Relaxed surfaces of In2GeS (P-4m2)

Miller indices refer to the conventional cell with roughly a = 4.3 Å, c = 6.1 Å. A slab's termination, or an adsorbate's site, needn't be the most stable one. Unless it was free, the lattice is the bulk crystal's, which may come from another functional.

A (102) slab (14 Ge, 28 In and 14 S atoms), relaxed in r2SCAN+rVV10 with the first 28 atoms held:
56
Lattice="8.8073 0 0 0 10.4643 0 0 0 31.0537" pbc="T T F"
Ge 0 3.052 11.926
Ge 4.404 3.052 11.926
In 0 0.479 11.993
In 4.404 0.479 11.993
In 2.202 3.771 13.048
In 6.605 3.771 13.048
S 2.202 6.431 13.115
S 6.605 6.431 13.115
Ge 0 9.809 14.304
Ge 4.404 9.809 14.304
In 0 7.237 14.372
In 4.404 7.237 14.372
In 2.202 0.065 15.426
In 6.605 0.065 15.426
S 2.202 2.724 15.493
S 6.605 2.724 15.493
In 0 3.53 16.75
In 4.404 3.53 16.75
Ge 0 6.103 16.682
Ge 4.404 6.103 16.682
In 2.202 6.823 17.804
In 6.605 6.823 17.804
S 2.202 9.482 17.871
S 6.605 9.482 17.871
Ge 0 2.397 19.06
Ge 4.404 2.397 19.06
In 0 10.288 19.128
In 4.404 10.288 19.128
Ge 0 8.662 7.404
In 4.404 8.887 8.142
In 1.82 0.173 8.429
In 6.987 0.173 8.429
S 2.153 2.704 8.389
S 6.654 2.704 8.389
Ge 0 6.797 9.202
Ge 4.404 6.493 9.285
In 4.404 3.739 9.396
In 0 3.987 9.409
In 2.199 7.22 10.605
In 6.608 7.22 10.605
S 2.235 9.893 10.928
S 6.572 9.893 10.928
In 2.204 3.35 20.034
In 6.603 3.35 20.034
S 2.182 5.928 20.257
S 6.626 5.928 20.257
Ge 4.404 9.051 21.546
Ge 0 9.289 21.632
In 4.404 6.221 21.726
In 0 6.442 21.933
In 2.284 0.026 22.092
In 6.524 0.026 22.092
S 2.463 2.656 22.534
S 6.344 2.656 22.534
Ge 4.404 3.813 23.455
In 0 3.814 23.841
